Relaxed structures: Pnma SrTa2O6(101) on R-3m Ba3Nb2O8(01-12)

1 cell of SrTa2O6(101) on 2 of Ba3Nb2O8(01-12), with [010] along [01-1-1]; the film is strained by +3.9% and −2.7% in the plane and +0.2% along its normal. The learned potential PET-MAD placed the film on the substrate, for up to three pairs of terminations. DFT then relaxed up to 6 Å on each side of the interface, with the rest of the substrate held and the rest of the film rigid, and the same atoms of each slab alone.

The interface (24 Ba, 16 Nb, 160 O, 16 Sr and 32 Ta atoms), relaxed in r2SCAN+rVV10:
248
Lattice="0 7.9162 0 -12.0121 0 0 0 0 53.76" pbc="T T F"
O -6.554 5.894 7.187
O -0.548 5.894 7.187
Ba -8.877 4.947 7.763
Ba -2.871 4.947 7.763
O -6.55 0.85 8.154
O -0.544 0.85 8.154
Nb -6.055 7.051 8.521
Nb -0.049 7.051 8.521
O -10.221 6.821 8.988
O -4.215 6.821 8.988
O -10.353 3.398 9.352
O -4.347 3.398 9.352
O -7.542 3.591 9.484
O -1.536 3.591 9.484
Ba -8.752 1.135 9.63
Ba -2.746 1.135 9.63
O -7.221 6.671 9.932
O -1.215 6.671 9.932
Nb -11.928 3.256 10.336
Nb -5.923 3.256 10.336
O -6.07 1.651 11.234
O -0.064 1.651 11.234
Ba -8.991 5.156 11.379
Ba -2.985 5.156 11.379
O -11.775 4.549 11.652
O -5.769 4.549 11.652
O -9.079 7.822 11.988
O -3.073 7.822 11.988
Ba -6.01 7.215 12.343
Ba -0.004 7.215 12.343
O -8.968 2.883 12.544
O -2.962 2.883 12.544
Nb -9.009 1.216 13.309
Nb -3.003 1.216 13.309
O -10.517 5.683 14.021
O -7.501 5.683 14.021
O -4.511 5.683 14.021
O -1.495 5.683 14.021
Ba -6.006 3.359 14.193
Ba 0 3.359 14.193
O -10.517 1.036 14.365
O -7.501 1.036 14.365
O -4.511 1.036 14.365
O -1.495 1.036 14.365
Nb -9.009 5.503 15.077
Nb -3.003 5.503 15.077
O -9.009 3.849 15.883
O -3.003 3.849 15.883
Ba -6.006 7.45 16.057
Ba 0 7.45 16.057
O -9.009 6.827 16.369
O -3.003 6.827 16.369
O -6.006 2.17 16.693
O 0 2.17 16.693
Ba -9.009 1.547 17.005
Ba -3.003 1.547 17.005
O -6.006 5.148 17.179
O 0 5.148 17.179
Nb -6.006 3.494 17.985
Nb 0 3.494 17.985
O -10.504 0.045 18.697
O -7.514 0.045 18.697
O -4.498 0.045 18.697
O -1.508 0.045 18.697
Ba -9.009 5.638 18.869
Ba -3.003 5.638 18.869
O -10.504 3.314 19.041
O -7.514 3.314 19.041
O -4.498 3.314 19.041
O -1.508 3.314 19.041
Nb -6.006 7.781 19.753
Nb 0 7.781 19.753
O -11.998 6.151 20.594
O -5.975 6.185 20.644
Ba -8.998 1.784 20.716
Ba -2.967 1.8 20.698
O -6.071 1.241 21.011
O -0.093 1.199 21.051
O -2.921 4.619 21.395
O -8.756 4.382 21.45
O -9.237 7.267 21.822
Ba -11.917 3.866 21.871
Ba -5.903 3.904 21.936
O -2.967 7.43 22.263
Nb -8.889 5.699 22.754
Nb -2.92 5.694 22.899
O -3.68 2.39 23.078
O -10.153 2.095 23.204
Ba -11.751 7.677 23.243
Ba -5.824 7.783 23.183
O -1.216 5.324 23.609
O -4.604 5.388 23.637
O -10.42 5.317 23.73
O -7.324 5.871 23.701
O -7.551 3.269 24.191
O -1.305 1.31 24.613
Nb -9.018 2.282 24.646
Nb -3.112 1.814 24.716
O -8.213 0.688 24.864
O -4.602 0.789 25.115
O -3.18 3.411 25.742
O -2.932 6.498 25.743
Ba -5.949 4.938 25.947
Ba -0.096 5.023 25.963
O -10.178 2.747 26.23
O -10.554 7.187 26.438
Sr -6.428 0.958 26.595
Sr -0.186 1.062 26.839
O -2.787 1.101 27.16
O -7.577 2.972 27.339
O -7.635 6.933 27.37
Ta -3.097 7.088 27.434
Ta -3.119 3.155 27.725
O -1.075 3.235 27.693
O -1.083 6.798 27.673
O -5.014 2.73 27.803
O -9.554 4.964 27.786
O -5.036 7.173 27.773
Ta -9.5 7.015 27.938
Ta -9.372 3.089 28.036
O -3.353 4.989 27.995
O -9.515 1.056 28.309
O -6.283 4.929 28.781
Ta -6.489 6.777 29.129
Ta -6.437 2.947 29.169
O -6.589 1.02 29.295
O -0.534 1.053 29.365
O -10.828 3.253 29.413
O -10.862 6.731 29.366
O -2.744 2.795 29.612
Ta -0.679 2.926 29.634
Ta -0.778 6.843 29.618
O -2.718 7.189 29.57
O -8.264 3.204 29.783
O -8.261 6.761 29.834
O -0.975 4.972 29.962
Sr -3.47 5.033 30.736
O -5.467 3.291 30.753
O -5.51 6.652 30.77
Sr -8.819 1.012 31.058
Sr -9.638 5.033 31.107
Sr -2.913 1.021 31.474
O -0.862 7.327 31.543
O -0.883 2.671 31.568
O -5.3 1.044 32.334
O -10.099 2.799 32.429
O -10.093 7.201 32.423
Ta -5.653 3.149 32.73
O -3.593 3.242 32.682
O -3.598 6.737 32.676
Ta -5.621 7.153 32.694
O -7.496 2.645 32.842
O -11.758 4.996 32.778
O -7.507 7.334 32.851
O -5.847 4.993 33.009
Ta -11.889 3.15 33.123
Ta -11.891 7.15 33.16
O -12 1.047 33.629
O -8.832 4.995 33.693
Ta -8.942 3.019 34.147
Ta -8.943 6.937 34.156
O -2.96 1.036 34.28
O -1.306 6.594 34.419
O -9.063 1.034 34.484
O -1.315 3.391 34.459
O -5.215 2.79 34.618
Ta -3.156 2.878 34.57
Ta -3.189 6.793 34.598
O -5.214 7.207 34.616
O -10.732 3.244 34.867
O -10.741 6.764 34.865
O -3.513 4.988 34.964
O -7.965 3.352 35.763
Sr -5.933 4.999 35.778
O -7.988 6.616 35.782
Sr -11.201 1.053 36.145
Sr -0.072 5.023 36.169
Sr -5.362 1.037 36.517
O -3.322 2.666 36.541
O -3.3 7.337 36.513
O -7.777 1.044 37.34
O -0.563 2.799 37.435
O -0.557 7.201 37.429
Ta -8.129 3.149 37.735
O -6.07 3.242 37.688
O -6.075 6.737 37.682
Ta -8.098 7.153 37.7
O -9.973 2.645 37.848
O -2.222 4.996 37.784
O -9.984 7.334 37.857
O -8.323 4.993 38.015
Ta -2.354 3.15 38.129
Ta -2.356 7.15 38.165
O -2.464 1.047 38.635
O -11.309 4.995 38.699
Ta -11.419 3.019 39.153
Ta -11.42 6.937 39.162
O -5.436 1.036 39.286
O -3.783 6.594 39.425
O -11.54 1.034 39.49
O -3.792 3.391 39.465
O -7.692 2.79 39.623
Ta -5.633 2.878 39.576
Ta -5.666 6.793 39.604
O -7.691 7.207 39.622
O -1.197 3.244 39.873
O -1.205 6.764 39.871
O -5.99 4.988 39.97
O -10.502 3.323 40.808
Sr -8.405 4.983 40.844
O -10.45 6.667 40.78
Sr -1.692 1.112 41.122
Sr -2.578 4.981 41.117
Sr -7.845 1.099 41.473
O -5.707 2.662 41.505
O -5.822 7.292 41.514
O -10.288 1.082 42.411
O -3.038 7.134 42.446
O -2.886 2.79 42.528
O -8.56 6.803 42.666
Ta -10.726 7.165 42.686
Ta -10.49 3.138 42.825
O -8.541 3.166 42.767
O -4.624 4.974 42.783
O -0.552 7.451 42.767
O -10.725 5.046 42.953
Ta -4.691 3.101 43.118
Ta -4.93 7.123 43.206
O -0.366 2.816 43.281
O -4.917 1.027 43.497
Ta -2.075 7.082 44.14
O -6.338 3.323 44.2
O -6.373 6.586 44.377
Ta -8.294 6.933 44.515
Ta -1.799 2.771 44.62
O -1.242 5.546 44.59
O -10.296 7.187 44.578
O -10.02 2.982 44.784
O -7.988 0.898 44.923
O -1.783 0.885 44.92
Ta -8.063 2.803 44.936
O -3.653 3.327 44.923
O -3.789 6.684 44.865
O -8.522 5.372 45.45
Sr -11.105 4.969 45.585
Sr -5.528 4.775 45.877
O -0.915 3.336 46.051
O -7.48 3.231 46.572

The strained slab of Pnma SrTa2O6(101) alone (96 O, 16 Sr and 32 Ta atoms), relaxed in r2SCAN+rVV10:
144
Lattice="0 7.9162 0 -12.0121 0 0 0 0 34.56" pbc="T T F"
O -3.863 7.163 6.86
O -10.372 7.293 7.363
Sr -5.869 0.763 7.555
Sr -0.202 0.969 7.871
O -2.78 1.302 8.139
O -9.504 4.868 8.512
Ta -3.24 6.827 8.505
O -7.635 7.244 8.514
O -7.519 2.691 8.561
O -3.314 4.899 8.597
O -1.263 6.884 8.665
O -10.055 1.609 8.819
O -1.022 3.226 8.83
Ta -9.502 6.753 8.812
Ta -3.003 2.976 8.928
O -4.931 2.625 9.002
Ta -9.216 3.141 9.29
O -4.98 7.292 9.25
O -6.421 4.904 9.928
O -10.92 6.832 10.153
Ta -6.371 2.844 10.27
Ta -6.581 6.721 10.258
O -0.521 1.11 10.463
O -6.624 1.015 10.65
Ta -0.82 6.897 10.617
Ta -0.54 3.012 10.714
O -10.752 3.495 10.661
O -2.745 7.179 10.671
O -2.744 2.856 10.76
O -8.397 6.75 10.897
O -8.262 3.154 10.981
O -1.002 5.03 11
O -5.44 3.326 11.882
Sr -3.462 5.062 11.94
O -5.601 6.59 11.934
Sr -8.695 0.987 12.303
Sr -9.579 5.045 12.324
Sr -2.871 1.034 12.586
O -0.786 7.311 12.603
O -0.857 2.719 12.656
O -5.295 1.047 13.451
O -10.094 2.803 13.545
O -10.088 7.204 13.54
Ta -5.647 3.152 13.846
O -3.588 3.245 13.799
O -3.593 6.74 13.792
Ta -5.616 7.156 13.81
O -11.752 4.999 13.894
O -7.491 2.648 13.958
O -7.502 7.337 13.967
O -5.841 4.996 14.125
Ta -11.884 3.153 14.24
Ta -11.886 7.153 14.276
O -11.995 1.05 14.745
O -8.827 4.998 14.809
Ta -8.937 3.022 15.263
Ta -8.938 6.941 15.272
O -2.954 1.04 15.396
O -1.301 6.597 15.536
O -9.058 1.037 15.6
O -1.31 3.394 15.576
O -5.21 2.793 15.734
Ta -3.151 2.881 15.686
Ta -3.184 6.796 15.715
O -5.209 7.21 15.732
O -10.727 3.248 15.983
O -10.735 6.767 15.981
O -3.508 4.991 16.08
O -7.96 3.355 16.879
Sr -5.928 5.002 16.894
O -7.983 6.619 16.898
Sr -11.196 1.056 17.262
Sr -0.067 5.026 17.285
Sr -5.357 1.04 17.633
O -3.295 7.341 17.629
O -3.317 2.669 17.657
O -7.772 1.047 18.457
O -0.552 7.204 18.546
O -0.558 2.803 18.551
O -6.065 3.245 18.804
O -6.07 6.74 18.798
Ta -8.092 7.156 18.816
Ta -8.124 3.152 18.852
O -2.217 4.999 18.9
O -9.967 2.648 18.964
O -9.978 7.337 18.973
O -8.318 4.996 19.131
Ta -2.349 3.153 19.245
Ta -2.35 7.153 19.282
O -2.459 1.05 19.751
O -11.303 4.998 19.815
Ta -11.414 3.022 20.269
Ta -11.415 6.941 20.278
O -5.431 1.04 20.402
O -3.778 6.597 20.541
O -11.534 1.037 20.606
O -3.786 3.394 20.582
O -7.687 2.793 20.74
Ta -5.628 2.881 20.692
Ta -5.661 6.796 20.72
O -7.686 7.21 20.738
O -1.192 3.248 20.989
O -1.2 6.767 20.987
O -5.985 4.991 21.086
O -10.496 3.326 21.925
O -10.445 6.67 21.897
Sr -8.4 4.986 21.96
Sr -1.687 1.115 22.238
Sr -2.573 4.984 22.233
Sr -7.84 1.102 22.589
O -5.702 2.665 22.621
O -5.817 7.295 22.63
O -10.283 1.085 23.527
O -2.881 2.793 23.644
O -3.033 7.137 23.562
O -8.555 6.806 23.782
Ta -10.721 7.168 23.802
Ta -10.485 3.142 23.941
O -8.536 3.169 23.884
O -4.619 4.977 23.899
O -0.547 7.455 23.883
O -10.719 5.05 24.069
Ta -4.686 3.104 24.234
Ta -4.925 7.126 24.323
O -0.361 2.819 24.397
O -4.912 1.031 24.614
O -6.333 3.326 25.317
Ta -2.07 7.085 25.256
O -6.368 6.589 25.493
Ta -8.288 6.936 25.631
Ta -1.794 2.774 25.736
O -1.237 5.549 25.707
O -10.291 7.191 25.694
O -10.015 2.985 25.9
O -7.983 0.902 26.039
O -1.778 0.888 26.036
O -3.648 3.33 26.039
O -3.783 6.688 25.981
Ta -8.058 2.806 26.052
O -8.517 5.375 26.566
Sr -11.1 4.972 26.701
Sr -5.523 4.778 26.993
O -0.91 3.339 27.167
O -7.475 3.234 27.688

The interface (24 Ba, 16 Nb, 160 O, 16 Sr and 32 Ta atoms), relaxed in r2SCAN+rVV10:
248
Lattice="0 7.9162 0 -12.0121 0 0 0 0 53.76" pbc="T T F"
O -6.554 5.894 7.334
O -0.548 5.894 7.334
Ba -8.877 4.947 7.91
Ba -2.871 4.947 7.91
O -6.55 0.85 8.301
O -0.544 0.85 8.301
Nb -6.055 7.051 8.668
Nb -0.049 7.051 8.668
O -10.221 6.821 9.136
O -4.215 6.821 9.136
O -10.353 3.398 9.499
O -4.347 3.398 9.499
O -7.542 3.591 9.631
O -1.536 3.591 9.631
Ba -8.752 1.135 9.778
Ba -2.746 1.135 9.778
O -7.221 6.671 10.079
O -1.215 6.671 10.079
Nb -11.928 3.256 10.483
Nb -5.923 3.256 10.483
O -6.07 1.651 11.381
O -0.064 1.651 11.381
Ba -8.991 5.156 11.526
Ba -2.985 5.156 11.526
O -11.775 4.549 11.799
O -5.769 4.549 11.799
O -9.079 7.822 12.135
O -3.073 7.822 12.135
Ba -6.01 7.215 12.491
Ba -0.004 7.215 12.491
O -8.968 2.883 12.691
O -2.962 2.883 12.691
Nb -9.009 1.216 13.456
Nb -3.003 1.216 13.456
O -10.517 5.683 14.168
O -7.501 5.683 14.168
O -4.511 5.683 14.168
O -1.495 5.683 14.168
Ba -6.006 3.359 14.34
Ba 0 3.359 14.34
O -10.517 1.036 14.512
O -7.501 1.036 14.512
O -4.511 1.036 14.512
O -1.495 1.036 14.512
Nb -9.009 5.503 15.225
Nb -3.003 5.503 15.225
O -9.009 3.849 16.03
O -3.003 3.849 16.03
Ba -6.006 7.45 16.204
Ba 0 7.45 16.204
O -9.009 6.827 16.516
O -3.003 6.827 16.516
O -6.006 2.17 16.84
O 0 2.17 16.84
Ba -9.009 1.547 17.152
Ba -3.003 1.547 17.152
O -6.006 5.148 17.326
O 0 5.148 17.326
Nb -6.006 3.494 18.132
Nb 0 3.494 18.132
O -10.504 0.045 18.844
O -7.514 0.045 18.844
O -4.498 0.045 18.844
O -1.508 0.045 18.844
Ba -9.009 5.638 19.016
Ba -3.003 5.638 19.016
O -10.504 3.314 19.188
O -7.514 3.314 19.188
O -4.498 3.314 19.188
O -1.508 3.314 19.188
Nb -6.006 7.781 19.9
Nb 0 7.781 19.9
O -0.025 6.145 20.742
Ba -3.077 1.8 20.762
O -6.095 6.183 20.812
Ba -9.013 1.784 20.85
O -11.743 1.186 21.172
O -6.097 1.24 21.165
O -8.952 4.498 21.521
O -3.42 4.364 21.679
O -3.218 7.304 21.673
Ba -6.066 3.832 22.119
Ba -0.002 3.905 22.06
O -9.002 7.404 22.336
Nb -3.167 5.833 22.769
O -1.64 2.03 22.892
Nb -8.979 5.662 22.959
Ba -11.907 7.72 23.427
Ba -6.216 0.012 23.477
O -8.488 2.383 23.48
O -1.511 5.648 23.564
O -4.497 1.973 23.831
O -10.587 5.398 23.798
O -7.394 5.484 23.954
O -4.428 5.908 24.143
Nb -2.702 1.898 24.38
O -1.966 0.364 25.168
O -10.703 1.328 25.224
Nb -8.981 1.991 25.185
O -2.041 3.222 25.444
O -7.669 0.732 25.608
O -8.872 3.637 26.209
Ba -2.254 5.703 26.174
Ba -6.439 5.598 26.46
Sr -0.57 1.74 26.932
O -4.722 3.624 27.203
O -4.717 7.676 27.178
Sr -6.301 1.66 27.464
O -9.139 1.635 27.828
O -9.455 5.749 28.021
O -1.923 3.539 28.102
Ta -9.376 3.829 28.119
O -1.927 7.802 28.058
O -11.235 3.479 28.333
O -7.316 3.859 28.33
O -7.386 7.444 28.38
Ta -9.408 7.766 28.392
O -11.29 7.861 28.371
O -3.635 5.667 28.683
Ta -3.72 7.651 28.732
Ta -3.739 3.68 28.758
O -3.932 1.698 29.108
O -0.568 5.68 29.423
Ta -0.727 3.828 29.726
Ta -0.754 7.687 29.777
O -0.74 1.696 29.926
O -6.918 1.692 30.036
O -9.096 3.578 30.07
Ta -7.029 3.598 30.246
O -5.167 3.964 30.176
O -5.14 7.355 30.187
O -9.169 7.831 30.225
Ta -6.983 7.495 30.298
O -2.501 7.503 30.541
O -2.47 3.851 30.554
O -7.364 5.661 30.592
O -11.77 3.959 31.405
O -11.803 7.329 31.413
Sr -9.804 5.637 31.497
Sr -3.074 1.728 31.755
Sr -3.835 5.662 31.767
Sr -9.299 1.737 32.099
O -7.276 0.062 32.188
O -7.293 3.37 32.21
O -11.658 1.711 32.97
O -4.444 3.466 33.065
O -4.439 7.867 33.059
O -9.951 3.908 33.318
O -9.956 7.403 33.312
Ta -11.979 7.82 33.33
Ta -12.01 3.816 33.365
O -6.103 5.662 33.413
O -1.852 0.084 33.486
O -1.841 3.312 33.477
O -0.192 5.659 33.645
Ta -6.235 3.816 33.759
Ta -6.236 7.816 33.795
O -6.345 1.713 34.265
O -3.178 5.662 34.329
Ta -3.288 3.685 34.783
Ta -3.289 7.604 34.792
O -9.317 1.703 34.916
O -3.408 1.7 35.12
O -7.673 4.058 35.095
O -7.664 7.26 35.055
Ta -9.514 3.545 35.206
Ta -9.547 7.459 35.234
O -11.573 3.456 35.253
O -11.572 7.873 35.251
O -5.078 3.911 35.503
O -5.086 7.43 35.501
O -9.871 5.654 35.6
O -2.31 4.018 36.399
Sr -0.279 5.666 36.413
O -2.334 7.283 36.417
Sr -5.547 1.72 36.781
Sr -6.43 5.689 36.804
O -9.658 0.088 37.148
Sr -11.72 1.703 37.152
O -9.68 3.332 37.177
O -2.122 1.711 37.976
O -6.921 3.466 38.071
O -6.915 7.867 38.065
O -0.416 3.908 38.324
O -0.42 7.403 38.318
Ta -2.443 7.82 38.336
Ta -2.475 3.816 38.371
O -8.58 5.662 38.419
O -4.329 0.084 38.492
O -4.318 3.312 38.483
O -2.669 5.659 38.65
Ta -8.712 3.816 38.765
Ta -8.713 7.816 38.801
O -8.822 1.713 39.271
O -5.654 5.662 39.334
Ta -5.765 3.685 39.788
Ta -5.766 7.604 39.798
O -11.794 1.703 39.922
O -5.885 1.7 40.126
O -10.149 4.058 40.101
O -10.141 7.26 40.061
Ta -11.991 3.545 40.212
Ta -0.011 7.459 40.24
O -2.038 3.456 40.259
O -2.036 7.873 40.257
O -7.555 3.911 40.508
O -7.563 7.43 40.507
O -0.336 5.654 40.606
O -4.729 3.976 41.392
Sr -2.738 5.649 41.377
O -4.732 7.349 41.398
Sr -8.131 1.748 41.872
Sr -8.866 5.709 41.912
Sr -2.15 1.678 42.048
O -0.188 0.021 42.152
O -0.201 3.41 42.157
O -4.581 1.723 43.041
O -9.516 3.548 43.004
O -9.519 7.877 43.002
Ta -5.02 3.759 43.327
O -2.763 3.809 43.315
O -2.778 7.377 43.303
Ta -5.014 7.788 43.307
O -6.837 0.001 43.404
O -6.827 3.464 43.423
O -5.029 5.671 43.526
O -11.248 5.682 43.699
Ta -11.196 3.741 43.791
Ta -11.2 7.859 43.822
O -11.482 1.771 44.12
O -8.127 5.7 44.396
O -8.276 1.732 44.844
Ta -8.253 3.68 44.95
Ta -8.244 7.665 44.94
Ta -2.538 3.55 45.115
Ta -2.559 7.475 45.119
O -4.501 3.627 45.243
O -4.526 7.789 45.201
O -2.432 1.667 45.303
O -0.718 3.998 45.308
O -0.677 7.431 45.254
O -10.082 3.89 45.523
O -10.076 7.51 45.517
O -2.805 5.701 45.819
Sr -5.635 5.7 46.138
O -7.28 3.985 46.418
Sr -11.353 5.712 46.367
O -7.278 7.408 46.421

The strained slab of Pnma SrTa2O6(101) alone (96 O, 16 Sr and 32 Ta atoms), relaxed in r2SCAN+rVV10:
144
Lattice="0 7.9162 0 -12.0121 0 0 0 0 33.6" pbc="T T F"
Sr -0.639 1.67 7.226
O -4.714 3.405 7.178
O -4.707 7.887 7.17
Sr -6.355 1.678 7.45
O -9.186 1.677 7.749
O -1.914 3.484 8.065
O -1.918 7.795 8.066
O -9.551 5.698 8.228
O -11.275 3.375 8.318
O -7.478 3.749 8.344
O -7.458 7.505 8.378
Ta -9.421 7.791 8.449
O -11.308 7.875 8.359
Ta -9.441 3.8 8.452
Ta -3.739 3.698 8.65
O -3.71 5.651 8.739
Ta -3.744 7.632 8.656
O -3.874 1.686 9.2
O -0.522 5.608 9.454
Ta -0.79 3.64 9.797
Ta -0.785 7.441 9.762
O -0.754 1.692 9.896
O -6.951 1.703 10.051
O -5.164 3.921 10.172
O -5.157 7.381 10.183
O -9.22 3.578 10.256
Ta -6.97 3.619 10.259
Ta -6.979 7.507 10.278
O -9.21 7.9 10.263
O -7.398 5.651 10.55
O -2.479 3.836 10.576
O -2.478 7.43 10.571
O -11.785 3.959 11.423
O -11.8 7.345 11.425
Sr -9.833 5.691 11.556
Sr -3.129 1.686 11.694
Sr -3.846 5.656 11.743
O -7.27 0.035 12.184
Sr -9.272 1.725 12.193
O -7.274 3.378 12.194
O -11.664 1.715 12.982
O -4.45 3.47 13.076
O -4.445 7.872 13.071
O -9.957 3.913 13.33
O -9.962 7.408 13.323
Ta -11.985 7.824 13.341
Ta -0.004 3.82 13.377
O -6.109 5.667 13.425
O -1.859 0.088 13.498
O -1.847 3.316 13.489
O -0.198 5.664 13.656
Ta -6.241 3.821 13.771
Ta -6.242 7.821 13.807
O -6.351 1.718 14.277
O -3.184 5.666 14.34
Ta -3.294 3.69 14.794
Ta -3.295 7.608 14.804
O -9.323 1.707 14.928
O -3.414 1.705 15.131
O -7.679 4.062 15.107
O -7.67 7.265 15.067
Ta -9.52 3.549 15.218
Ta -9.553 7.464 15.246
O -11.579 3.461 15.265
O -11.578 7.878 15.263
O -5.084 3.915 15.514
O -5.092 7.435 15.513
O -9.877 5.659 15.612
O -2.317 4.023 16.41
Sr -0.285 5.67 16.425
O -2.34 7.287 16.429
Sr -5.553 1.724 16.793
Sr -6.436 5.694 16.816
O -9.664 0.092 17.16
Sr -11.726 1.708 17.164
O -9.686 3.337 17.189
O -2.128 1.715 17.988
O -6.927 3.47 18.082
O -6.921 7.872 18.077
O -0.422 3.913 18.336
O -0.427 7.408 18.329
Ta -2.449 7.824 18.347
Ta -2.481 3.82 18.383
O -8.586 5.667 18.431
O -4.335 0.088 18.504
O -4.324 3.316 18.495
O -2.675 5.664 18.662
Ta -8.718 3.821 18.777
Ta -8.719 7.821 18.813
O -8.828 1.718 19.283
O -5.66 5.666 19.346
Ta -5.771 3.69 19.8
Ta -5.772 7.608 19.81
O -11.8 1.707 19.933
O -5.891 1.705 20.137
O -10.155 4.062 20.113
O -10.147 7.265 20.073
Ta -11.997 3.549 20.224
O -2.044 3.461 20.271
Ta -0.018 7.464 20.252
O -2.042 7.878 20.269
O -7.561 3.915 20.52
O -7.569 7.435 20.518
O -0.342 5.659 20.617
O -4.736 3.981 21.403
Sr -2.744 5.653 21.389
O -4.738 7.353 21.41
Sr -8.137 1.753 21.884
Sr -8.872 5.713 21.924
Sr -2.156 1.683 22.059
O -0.194 0.025 22.164
O -0.207 3.415 22.169
O -9.522 3.553 23.015
O -9.525 7.882 23.014
O -4.587 1.727 23.053
Ta -5.026 3.763 23.339
O -2.769 3.814 23.326
O -2.784 7.381 23.315
Ta -5.02 7.792 23.319
O -6.843 0.005 23.415
O -6.833 3.469 23.435
O -5.035 5.676 23.538
O -11.254 5.686 23.71
Ta -11.202 3.745 23.803
Ta -11.206 7.864 23.834
O -11.488 1.775 24.132
O -8.134 5.705 24.407
O -8.282 1.737 24.855
Ta -8.259 3.685 24.961
Ta -8.25 7.669 24.951
Ta -2.544 3.554 25.127
Ta -2.565 7.479 25.13
O -4.532 7.793 25.212
O -2.438 1.672 25.314
O -4.507 3.631 25.255
O -0.724 4.002 25.32
O -0.683 7.435 25.265
O -10.088 3.894 25.535
O -10.082 7.514 25.528
O -2.811 5.706 25.831
Sr -5.641 5.705 26.15
O -7.286 3.99 26.43
Sr -11.359 5.716 26.378
O -7.284 7.412 26.433
